Relaxed structures from a DFT study of Mo at the coincidence interface of Ru(0001) with Ti-terminated TiN(111)

They can include metastable forms and reference structures, such as a clean host or a free molecule. Learned potentials proposed many of the starting structures, and made any amorphous part.

A slab (MoN39Ru95Ti52, net moment 8.2 μB), relaxed in r2SCAN with the first 42 atoms held:
187
Lattice="10.8172 0 0 -5.4086 9.368 0 0 0 33.02" pbc="T T F"
N 9.146 0.509 12.517
N 1.241 1.209 12.483
N 4.123 1.935 12.506
N 7.038 2.648 12.53
N -0.829 3.342 12.506
N 2.091 4.081 12.517
N 4.997 4.837 12.53
N -2.904 5.509 12.53
N 5.836 7.718 12.506
N -2.106 8.404 12.517
N 0.021 6.216 12.559
N 2.923 7.017 12.559
N 0.777 9.129 12.559
Ti 0.005 0.037 13.664
Ti 2.873 0.724 13.664
Ti 5.772 1.468 13.702
Ti 8.705 2.208 13.712
Ti 0.844 2.865 13.664
Ti 3.782 3.613 13.712
Ti 6.649 4.331 13.696
Ti -1.25 5.003 13.702
Ti 1.758 5.74 13.688
Ti 4.608 6.523 13.702
Ti -3.357 7.173 13.712
Ti -0.503 7.863 13.688
Ti 2.466 8.76 13.688
Ru 1.241 1.209 15.93
Ru 3.972 1.2 15.915
Ru 6.758 1.179 15.923
Ru 9.415 1.167 15.922
Ru 2.525 3.518 15.922
Ru 5.323 3.512 15.897
Ru -0.117 3.578 15.915
Ru 8.022 3.593 15.897
Ru 3.865 5.813 15.923
Ru 6.602 5.89 15.897
Ru -1.492 6.002 15.923
Ru 5.276 8.216 15.915
Ru -2.811 8.309 15.922
Ru 1.175 5.907 16.024
Ru 2.613 8.171 16.024
Ru -0.067 8.285 16.024
Ti 10.809 0.005 6.503
Ti 2.908 0.729 6.503
Ti 5.818 1.448 6.502
Ti 8.728 2.169 6.502
Ti 0.822 2.892 6.503
Ti 3.737 3.613 6.502
Ti 6.649 4.332 6.5
Ti -1.256 5.053 6.502
Ti 1.656 5.774 6.507
Ti 4.568 6.492 6.502
Ti -3.335 7.213 6.502
Ti -0.422 7.935 6.507
Ti 2.487 8.654 6.507
N 4.569 0.247 7.622
N 7.478 0.968 7.622
N -0.425 1.689 7.617
N 2.49 2.412 7.617
N 5.4 3.132 7.618
N 8.313 3.849 7.618
N 0.41 4.572 7.622
N 3.322 5.296 7.622
N 6.236 6.013 7.618
N -1.669 6.731 7.622
N 1.241 7.454 7.625
N 4.152 8.175 7.622
N -3.75 8.894 7.617
Ti 9.142 0.491 8.828
Ti 1.241 1.209 8.821
Ti 4.154 1.928 8.829
Ti 7.062 2.649 8.828
Ti -0.838 3.372 8.829
Ti 2.078 4.093 8.828
Ti 4.987 4.816 8.828
Ti -2.917 5.53 8.828
Ti -0.003 6.252 8.837
Ti 2.905 6.977 8.836
Ti 5.816 7.695 8.829
Ti -2.088 8.41 8.828
Ti 0.822 9.133 8.836
N 10.809 0.006 10.068
N 2.907 0.728 10.068
N 5.812 1.45 10.081
N 8.722 2.166 10.074
N 0.824 2.892 10.068
N 3.738 3.619 10.074
N 6.649 4.331 10.078
N -1.254 5.047 10.081
N 1.66 5.777 10.089
N 4.573 6.498 10.081
N -3.329 7.209 10.074
N -0.421 7.93 10.089
N 2.484 8.656 10.089
Ti 4.563 0.242 11.334
Ti 7.467 0.97 11.333
Ti -0.428 1.68 11.322
Ti 2.484 2.419 11.323
Ti 5.387 3.138 11.325
Ti 8.314 3.835 11.324
Ti 0.416 4.57 11.335
Ti 3.329 5.304 11.332
Ti 6.246 6.021 11.325
Ti -1.666 6.72 11.333
Ti 4.151 8.183 11.334
Ti -3.742 8.895 11.323
Ti 1.241 7.454 11.361
Ru -0.113 2.003 18.045
Ru 2.601 1.983 18.044
Ru 6.648 4.332 18.032
Ru -4.182 9.011 18.046
Ru 5.324 1.984 18.056
Ru 8.02 2.008 18.055
Ru 1.228 4.332 18.073
Ru 3.948 4.305 18.055
Ru -1.475 4.36 18.057
Ru 2.587 6.647 18.111
Ru -2.844 6.682 18.06
Ru -0.135 6.691 18.113
Ru 5.274 6.653 18.058
Ru -1.46 9.025 18.074
Ru 1.264 9.027 18.11
Ru 3.949 9.008 18.072
Ru 1.237 1.21 20.156
Ru 3.948 1.216 20.169
Ru 6.66 1.222 20.177
Ru 9.357 1.213 20.169
Ru 2.592 3.543 20.168
Ru 5.3 3.546 20.165
Ru -0.122 3.55 20.168
Ru 7.999 3.557 20.166
Ru -1.483 5.896 20.174
Ru 1.232 5.887 20.195
Ru 3.948 5.876 20.174
Ru 6.64 5.889 20.165
Ru -2.825 8.239 20.166
Ru -0.114 8.246 20.195
Ru 2.6 8.232 20.197
Ru 5.299 8.228 20.168
Ru -0.115 1.991 22.329
Ru 2.587 1.99 22.326
Ru 5.295 1.99 22.333
Ru 8.002 1.993 22.337
Ru -1.473 4.333 22.326
Ru 1.238 4.328 22.327
Ru 3.94 4.329 22.329
Ru 6.651 4.332 22.315
Ru -2.823 6.678 22.334
Ru -0.119 6.68 22.327
Ru 2.59 6.675 22.334
Ru 5.293 6.68 22.327
Ru -4.177 9.015 22.323
Ru -1.467 9.015 22.325
Ru 1.238 9.02 22.337
Ru 3.945 9.018 22.335
Ru 1.237 1.209 24.463
Ru 3.941 1.21 24.463
Ru 6.645 1.212 24.474
Ru 9.351 1.21 24.475
Ru -0.117 3.552 24.462
Ru 2.588 3.551 24.466
Ru 5.295 3.553 24.461
Ru 7.996 3.555 24.477
Ru -1.47 5.894 24.48
Ru 1.236 5.894 24.465
Ru 3.943 5.894 24.461
Ru 6.647 5.893 24.48
Ru -2.82 8.235 24.482
Ru -0.117 8.235 24.48
Ru 2.59 8.236 24.478
Ru 5.297 8.235 24.479
Ru -0.116 1.991 26.519
Ru 2.591 1.982 26.506
Ru 5.297 1.993 26.52
Ru 7.998 2.009 26.524
Ru -1.458 4.3 26.523
Ru 1.227 4.338 26.505
Ru 3.953 4.338 26.507
Ru 6.635 4.303 26.522
Mo -2.819 6.674 26.521
Ru -0.082 6.684 26.521
Ru 2.589 6.674 26.518
Ru 5.263 6.679 26.523
Ru -4.191 9.042 26.522
Ru -1.443 9.043 26.521
Ru 1.226 9.009 26.522
Ru 3.957 9.008 26.523

A slab (MoN39Ru96Ti52, net moment 4.5 μB), relaxed in r2SCAN with the first 42 atoms held:
188
Lattice="10.8172 0 0 -5.4086 9.368 0 0 0 33.02" pbc="T T F"
N 9.146 0.509 12.517
N 1.241 1.209 12.483
N 4.123 1.935 12.506
N 7.038 2.648 12.53
N -0.829 3.342 12.506
N 2.091 4.081 12.517
N 4.997 4.837 12.53
N -2.904 5.509 12.53
N 5.836 7.718 12.506
N -2.106 8.404 12.517
N 0.021 6.216 12.559
N 2.923 7.017 12.559
N 0.777 9.129 12.559
Ti 0.005 0.037 13.664
Ti 2.873 0.724 13.664
Ti 5.772 1.468 13.702
Ti 8.705 2.208 13.712
Ti 0.844 2.865 13.664
Ti 3.782 3.613 13.712
Ti 6.649 4.331 13.696
Ti -1.25 5.003 13.702
Ti 1.758 5.74 13.688
Ti 4.608 6.523 13.702
Ti -3.357 7.173 13.712
Ti -0.503 7.863 13.688
Ti 2.466 8.76 13.688
Ru 1.241 1.209 15.93
Ru 3.972 1.2 15.915
Ru 6.758 1.179 15.923
Ru 9.415 1.167 15.922
Ru 2.525 3.518 15.922
Ru 5.323 3.512 15.897
Ru -0.117 3.578 15.915
Ru 8.022 3.593 15.897
Ru 3.865 5.813 15.923
Ru 6.602 5.89 15.897
Ru -1.492 6.002 15.923
Ru 5.276 8.216 15.915
Ru -2.811 8.309 15.922
Ru 1.175 5.907 16.024
Ru 2.613 8.171 16.024
Ru -0.067 8.285 16.024
Mo 0.147 6.403 4.596
Ti 10.807 0.003 6.493
Ti 2.907 0.726 6.498
Ti 5.814 1.427 6.494
Ti 8.731 2.173 6.496
Ti 0.81 2.919 6.482
Ti 3.724 3.626 6.494
Ti 6.673 4.339 6.49
Ti -1.198 5.111 6.493
Ti 1.582 5.799 6.519
Ti 4.561 6.494 6.495
Ti -3.306 7.205 6.48
Ti -0.397 7.86 6.52
Ti 2.456 8.619 6.48
N 4.56 0.272 7.617
N 7.48 0.96 7.601
N -0.426 1.688 7.602
N 2.483 2.414 7.598
N 5.402 3.133 7.592
N 8.308 3.836 7.606
N 3.349 5.295 7.617
N 6.24 6.016 7.598
N 4.149 8.175 7.604
N -3.751 8.893 7.6
N 0.4 4.569 7.664
N -1.671 6.723 7.665
N 1.241 7.453 7.69
Ti 9.136 0.486 8.814
Ti 1.241 1.213 8.809
Ti 4.148 1.945 8.821
Ti 7.054 2.639 8.817
Ti -0.852 3.361 8.828
Ti 2.089 4.092 8.827
Ti 5.004 4.812 8.819
Ti -2.924 5.517 8.825
Ti 2.924 6.972 8.839
Ti 5.821 7.692 8.816
Ti -2.091 8.425 8.827
Ti 0.818 9.149 8.84
Ti -0.006 6.248 8.909
N 10.809 0.006 10.061
N 2.904 0.733 10.064
N 5.809 1.454 10.079
N 8.718 2.16 10.07
N 0.823 2.892 10.064
N 3.741 3.623 10.072
N 6.651 4.326 10.077
N -1.26 5.04 10.089
N 1.667 5.774 10.099
N 4.581 6.497 10.078
N -3.329 7.209 10.07
N -0.424 7.937 10.099
N 2.484 8.655 10.087
Ti 4.564 0.24 11.329
Ti 7.471 0.971 11.331
Ti -0.427 1.679 11.32
Ti 2.484 2.416 11.321
Ti 5.388 3.137 11.32
Ti 8.315 3.838 11.318
Ti 0.417 4.565 11.339
Ti 3.327 5.302 11.327
Ti 6.243 6.024 11.322
Ti -1.671 6.723 11.337
Ti 4.152 8.185 11.332
Ti -3.744 8.895 11.321
Ti 1.244 7.456 11.365
Ru -0.113 2.002 18.044
Ru 2.601 1.983 18.045
Ru 6.647 4.332 18.031
Ru -4.182 9.01 18.045
Ru 5.324 1.984 18.056
Ru 8.02 2.008 18.056
Ru 1.228 4.332 18.074
Ru 3.948 4.305 18.056
Ru -1.475 4.36 18.056
Ru 2.587 6.647 18.111
Ru -2.844 6.682 18.056
Ru -0.136 6.691 18.111
Ru 5.274 6.652 18.057
Ru -1.461 9.025 18.073
Ru 1.264 9.026 18.11
Ru 3.949 9.007 18.073
Ru 1.239 1.209 20.157
Ru 3.947 1.216 20.169
Ru 6.659 1.222 20.175
Ru 9.358 1.213 20.168
Ru 2.592 3.543 20.168
Ru 5.301 3.547 20.166
Ru -0.122 3.551 20.169
Ru 7.999 3.557 20.167
Ru -1.484 5.896 20.176
Ru 1.231 5.887 20.196
Ru 3.949 5.875 20.176
Ru 6.641 5.889 20.166
Ru -2.825 8.238 20.168
Ru -0.115 8.245 20.196
Ru 2.6 8.231 20.196
Ru 5.299 8.227 20.169
Ru -0.113 1.991 22.329
Ru 2.588 1.988 22.329
Ru 5.294 1.99 22.333
Ru 8.002 1.992 22.333
Ru -1.468 4.334 22.333
Ru 1.236 4.328 22.33
Ru 3.94 4.328 22.333
Ru 6.645 4.332 22.321
Ru -2.823 6.677 22.333
Ru -0.118 6.674 22.333
Ru 2.59 6.672 22.333
Ru 5.292 6.674 22.333
Ru -4.174 9.019 22.329
Ru -1.471 9.019 22.33
Ru 1.238 9.019 22.333
Ru 3.945 9.018 22.33
Ru 1.236 1.209 24.47
Ru 3.94 1.21 24.47
Ru 6.645 1.211 24.467
Ru 9.35 1.209 24.469
Ru -0.116 3.55 24.47
Ru 2.588 3.551 24.469
Ru 5.294 3.552 24.468
Ru 7.996 3.552 24.468
Ru -1.47 5.893 24.467
Ru 1.236 5.892 24.472
Ru 3.942 5.892 24.467
Ru 6.645 5.892 24.467
Ru -2.82 8.236 24.469
Ru -0.117 8.236 24.472
Ru 2.59 8.235 24.472
Ru 5.294 8.236 24.47
Ru -0.116 1.99 26.514
Ru 2.59 1.992 26.514
Ru 5.295 1.993 26.515
Ru 7.998 1.992 26.515
Ru -1.47 4.331 26.515
Ru 1.236 4.333 26.513
Ru 3.943 4.332 26.515
Ru 6.646 4.333 26.514
Ru -2.82 6.673 26.515
Ru -0.116 6.676 26.513
Ru 2.588 6.672 26.513
Ru 5.296 6.672 26.515
Ru -4.17 9.015 26.514
Ru -1.466 9.017 26.513
Ru 1.24 9.016 26.513
Ru 3.942 9.016 26.513

A slab (MoN39Ru96Ti52, net moment 4.5 μB), relaxed in r2SCAN with the first 42 atoms held:
188
Lattice="10.8172 0 0 -5.4086 9.368 0 0 0 33.02" pbc="T T F"
N 9.146 0.509 12.517
N 1.241 1.209 12.483
N 4.123 1.935 12.506
N 7.038 2.648 12.53
N -0.829 3.342 12.506
N 2.091 4.081 12.517
N 4.997 4.837 12.53
N -2.904 5.509 12.53
N 5.836 7.718 12.506
N -2.106 8.404 12.517
N 0.021 6.216 12.559
N 2.923 7.017 12.559
N 0.777 9.129 12.559
Ti 0.005 0.037 13.664
Ti 2.873 0.724 13.664
Ti 5.772 1.468 13.702
Ti 8.705 2.208 13.712
Ti 0.844 2.865 13.664
Ti 3.782 3.613 13.712
Ti 6.649 4.331 13.696
Ti -1.25 5.003 13.702
Ti 1.758 5.74 13.688
Ti 4.608 6.523 13.702
Ti -3.357 7.173 13.712
Ti -0.503 7.863 13.688
Ti 2.466 8.76 13.688
Ru 1.241 1.209 15.93
Ru 3.972 1.2 15.915
Ru 6.758 1.179 15.923
Ru 9.415 1.167 15.922
Ru 2.525 3.518 15.922
Ru 5.323 3.512 15.897
Ru -0.117 3.578 15.915
Ru 8.022 3.593 15.897
Ru 3.865 5.813 15.923
Ru 6.602 5.89 15.897
Ru -1.492 6.002 15.923
Ru 5.276 8.216 15.915
Ru -2.811 8.309 15.922
Ru 1.175 5.907 16.024
Ru 2.613 8.171 16.024
Ru -0.067 8.285 16.024
Mo 0.979 9.271 4.596
Ti 10.803 0.006 6.495
Ti 2.935 0.721 6.481
Ti 5.843 1.374 6.515
Ti 8.696 2.135 6.476
Ti 0.82 2.889 6.493
Ti 3.735 3.609 6.498
Ti 6.643 4.309 6.491
Ti -1.253 5.058 6.496
Ti 1.643 5.801 6.485
Ti 4.555 6.505 6.495
Ti -3.311 7.22 6.492
Ti -0.365 7.99 6.497
Ti 2.414 8.679 6.52
N -0.428 1.689 7.6
N 2.489 2.41 7.601
N 5.391 3.156 7.614
N 8.314 3.841 7.597
N 0.409 4.571 7.606
N 3.315 5.298 7.604
N 6.237 6.014 7.592
N -1.674 6.718 7.61
N 4.179 8.174 7.617
N -3.746 8.897 7.597
N 4.567 0.24 7.664
N 7.478 0.966 7.686
N 1.232 7.451 7.668
Ti 9.161 0.487 8.831
Ti 1.246 1.206 8.808
Ti 4.151 1.942 8.829
Ti 7.057 2.666 8.832
Ti -0.845 3.366 8.816
Ti 2.077 4.098 8.816
Ti 4.981 4.832 8.82
Ti -2.926 5.519 8.817
Ti -0.017 6.242 8.834
Ti 2.916 6.976 8.835
Ti 5.833 7.691 8.821
Ti -2.095 8.397 8.826
Ti 0.818 9.129 8.909
N 0 0.006 10.065
N 2.907 0.728 10.064
N 5.809 1.457 10.091
N 8.723 2.166 10.072
N 0.823 2.892 10.061
N 3.735 3.624 10.07
N 6.646 4.336 10.076
N -1.258 5.041 10.076
N 1.658 5.777 10.085
N 4.576 6.502 10.079
N -3.328 7.203 10.073
N -0.428 7.923 10.098
N 2.491 8.653 10.099
Ti 4.558 0.244 11.338
Ti 7.471 0.973 11.336
Ti -0.427 1.683 11.321
Ti 2.482 2.418 11.32
Ti 5.388 3.135 11.319
Ti 8.318 3.836 11.323
Ti 0.418 4.568 11.332
Ti 3.329 5.301 11.33
Ti 6.247 6.021 11.32
Ti -1.665 6.723 11.327
Ti 4.148 8.181 11.329
Ti -3.745 8.897 11.32
Ti 1.241 7.45 11.365
Ru -0.113 2.003 18.044
Ru 2.601 1.983 18.045
Ru 6.647 4.332 18.031
Ru -4.181 9.01 18.045
Ru 5.324 1.984 18.056
Ru 8.02 2.008 18.056
Ru 1.228 4.332 18.074
Ru 3.948 4.305 18.057
Ru -1.475 4.361 18.056
Ru 2.587 6.647 18.111
Ru -2.844 6.682 18.056
Ru -0.136 6.691 18.111
Ru 5.275 6.652 18.057
Ru -1.461 9.025 18.073
Ru 1.264 9.026 18.11
Ru 3.949 9.007 18.073
Ru 1.239 1.209 20.157
Ru 3.947 1.216 20.169
Ru 6.659 1.222 20.176
Ru 9.357 1.213 20.168
Ru 2.592 3.543 20.168
Ru 5.301 3.547 20.167
Ru -0.122 3.551 20.169
Ru 7.999 3.558 20.166
Ru -1.484 5.896 20.176
Ru 1.231 5.887 20.196
Ru 3.949 5.875 20.175
Ru 6.641 5.889 20.166
Ru -2.825 8.238 20.168
Ru -0.115 8.245 20.196
Ru 2.6 8.231 20.196
Ru 5.299 8.227 20.169
Ru -0.113 1.991 22.329
Ru 2.588 1.988 22.329
Ru 5.294 1.99 22.333
Ru 8.002 1.992 22.333
Ru -1.468 4.334 22.333
Ru 1.236 4.329 22.33
Ru 3.94 4.328 22.333
Ru 6.645 4.333 22.321
Ru -2.824 6.678 22.333
Ru -0.118 6.674 22.333
Ru 2.59 6.672 22.333
Ru 5.292 6.674 22.333
Ru -4.174 9.019 22.329
Ru -1.471 9.019 22.33
Ru 1.238 9.019 22.333
Ru 3.945 9.018 22.33
Ru 1.236 1.21 24.47
Ru 3.94 1.21 24.47
Ru 6.645 1.211 24.467
Ru 9.35 1.209 24.469
Ru -0.116 3.55 24.47
Ru 2.588 3.551 24.469
Ru 5.294 3.552 24.468
Ru 7.996 3.552 24.468
Ru -1.47 5.893 24.467
Ru 1.236 5.892 24.472
Ru 3.942 5.893 24.467
Ru 6.645 5.892 24.467
Ru -2.82 8.237 24.469
Ru -0.117 8.236 24.472
Ru 2.59 8.236 24.472
Ru 5.294 8.236 24.47
Ru -0.116 1.99 26.514
Ru 2.59 1.992 26.514
Ru 5.295 1.994 26.515
Ru 7.998 1.992 26.515
Ru -1.47 4.332 26.515
Ru 1.236 4.333 26.513
Ru 3.943 4.332 26.515
Ru 6.646 4.333 26.514
Ru -2.82 6.674 26.515
Ru -0.116 6.676 26.513
Ru 2.588 6.673 26.513
Ru 5.296 6.673 26.515
Ru -4.17 9.015 26.514
Ru -1.466 9.017 26.513
Ru 1.24 9.016 26.513
Ru 3.942 9.016 26.513
